Relaxed structures: Fm-3m KF(100) on P63/mmc MoS2(0001)

3 cells of KF(100) on 5 of MoS2(0001), with [001] along [1-100]; the film is strained by +4.2% and +0.3% in the plane and −0.6% along its normal. The learned potential PET-MAD placed the film on the substrate, for up to three pairs of terminations. DFT then relaxed up to 6 Å on each side of the interface, with the rest of the substrate held and the rest of the film rigid, and the same atoms of each slab alone.

The interface (21 F, 21 K, 20 Mo and 40 S atoms), relaxed in r2SCAN+rVV10:
102
Lattice="0 5.4989 0 -7.9369 -2.7494 0 0 0 53.76" pbc="T T F"
S -6.351 -1.832 6.618
S -4.763 0.918 6.618
S -1.589 0.918 6.618
S -3.176 3.667 6.618
S -0.001 3.667 6.618
Mo -4.764 -0.916 8.174
Mo -6.352 1.833 8.174
Mo -3.177 1.833 8.174
Mo -0.002 1.833 8.174
Mo -1.59 4.583 8.174
S -6.352 -1.831 9.73
S -4.764 0.918 9.73
S -1.589 0.918 9.73
S -3.177 3.668 9.73
S -0.002 3.668 9.73
S -4.762 -0.916 12.779
S -6.349 1.833 12.779
S -3.175 1.833 12.779
S 0 1.833 12.779
S -1.587 4.582 12.779
Mo -6.349 -1.833 14.335
Mo -4.762 0.916 14.335
Mo -1.587 0.916 14.335
Mo -3.175 3.666 14.335
Mo 0 3.666 14.335
S -4.762 -0.916 15.891
S -6.349 1.833 15.891
S -3.175 1.833 15.891
S 0 1.833 15.891
S -1.587 4.582 15.891
S -6.349 -1.833 18.98
S -4.762 0.916 18.98
S -1.587 0.916 18.98
S -3.175 3.666 18.98
S 0 3.666 18.98
Mo -4.762 -0.916 20.536
Mo -6.349 1.833 20.536
Mo -3.175 1.833 20.536
Mo 0 1.833 20.536
Mo -1.587 4.582 20.536
S -6.349 -1.833 22.092
S -4.762 0.916 22.092
S -1.587 0.916 22.092
S -3.175 3.666 22.092
S 0 3.666 22.092
S -4.762 -0.915 25.176
S -6.349 1.836 25.176
S -3.175 1.836 25.175
S 0 1.836 25.176
S -1.587 4.585 25.176
Mo -6.35 -1.831 26.731
Mo -4.762 0.919 26.73
Mo -1.588 0.92 26.73
Mo -3.174 3.668 26.731
Mo 0 3.67 26.73
S -4.761 -0.91 28.283
S -6.345 1.836 28.288
S -3.179 1.836 28.287
S 0 1.833 28.284
S -1.587 4.583 28.285
F -7.482 -2.306 31.365
K -7.482 0.457 31.359
F -4.837 0.453 31.371
K -2.191 0.452 31.361
K -4.837 3.183 31.357
F -2.191 3.194 31.368
K -7.48 -2.303 33.967
F -7.481 0.445 33.964
K -4.835 0.442 33.968
F -2.188 0.444 33.964
F -4.835 3.193 33.963
K -2.189 3.193 33.968
F -7.481 -2.305 36.59
K -7.481 0.445 36.59
F -4.835 0.445 36.59
K -2.189 0.445 36.59
K -4.835 3.194 36.59
F -2.189 3.194 36.59
K -7.481 -2.305 39.214
F -7.481 0.445 39.214
K -4.835 0.445 39.214
F -2.189 0.445 39.214
F -4.835 3.194 39.214
K -2.189 3.194 39.214
F -7.481 -2.305 41.837
K -7.481 0.445 41.837
F -4.835 0.445 41.837
K -2.189 0.445 41.837
K -4.835 3.194 41.837
F -2.189 3.194 41.837
K -7.472 -2.296 44.464
F -7.48 0.445 44.476
F -2.189 0.445 44.476
K -4.826 0.453 44.464
F -4.834 3.195 44.476
K -2.18 3.202 44.464
F -7.483 -2.308 47.07
K -7.482 0.445 47.09
F -4.837 0.442 47.07
K -2.19 0.445 47.09
K -4.836 3.194 47.09
F -2.192 3.191 47.07

The strained slab of Fm-3m KF(100) alone (21 F and 21 K atoms), relaxed in r2SCAN+rVV10:
42
Lattice="0 5.4989 0 -7.9369 -2.7494 0 0 0 28.8" pbc="T T F"
F -7.481 -2.307 6.542
K -7.481 0.443 6.523
F -4.835 0.442 6.542
K -2.189 0.443 6.523
K -4.835 3.192 6.523
F -2.19 3.192 6.542
F -7.481 0.443 9.144
F -2.19 0.443 9.144
F -4.835 3.192 9.144
K -7.48 -2.307 9.153
K -4.835 0.443 9.153
K -2.189 3.192 9.153
F -7.48 -2.307 11.776
K -7.48 0.442 11.776
F -4.834 0.442 11.776
K -2.189 0.442 11.776
K -4.834 3.192 11.776
F -2.189 3.192 11.776
K -7.48 -2.307 14.4
F -7.48 0.442 14.4
K -4.834 0.442 14.4
F -2.189 0.442 14.4
F -4.834 3.192 14.4
K -2.189 3.192 14.4
F -7.48 -2.307 17.023
K -7.48 0.442 17.023
F -4.834 0.442 17.023
K -2.189 0.442 17.023
K -4.834 3.192 17.023
F -2.189 3.192 17.023
K -7.471 -2.299 19.65
F -7.479 0.443 19.662
F -2.188 0.443 19.662
K -4.825 0.451 19.65
F -4.834 3.192 19.662
K -2.18 3.2 19.65
F -7.482 -2.31 22.256
K -7.481 0.443 22.277
F -4.836 0.439 22.256
K -2.189 0.442 22.277
K -4.835 3.192 22.277
F -2.191 3.189 22.256
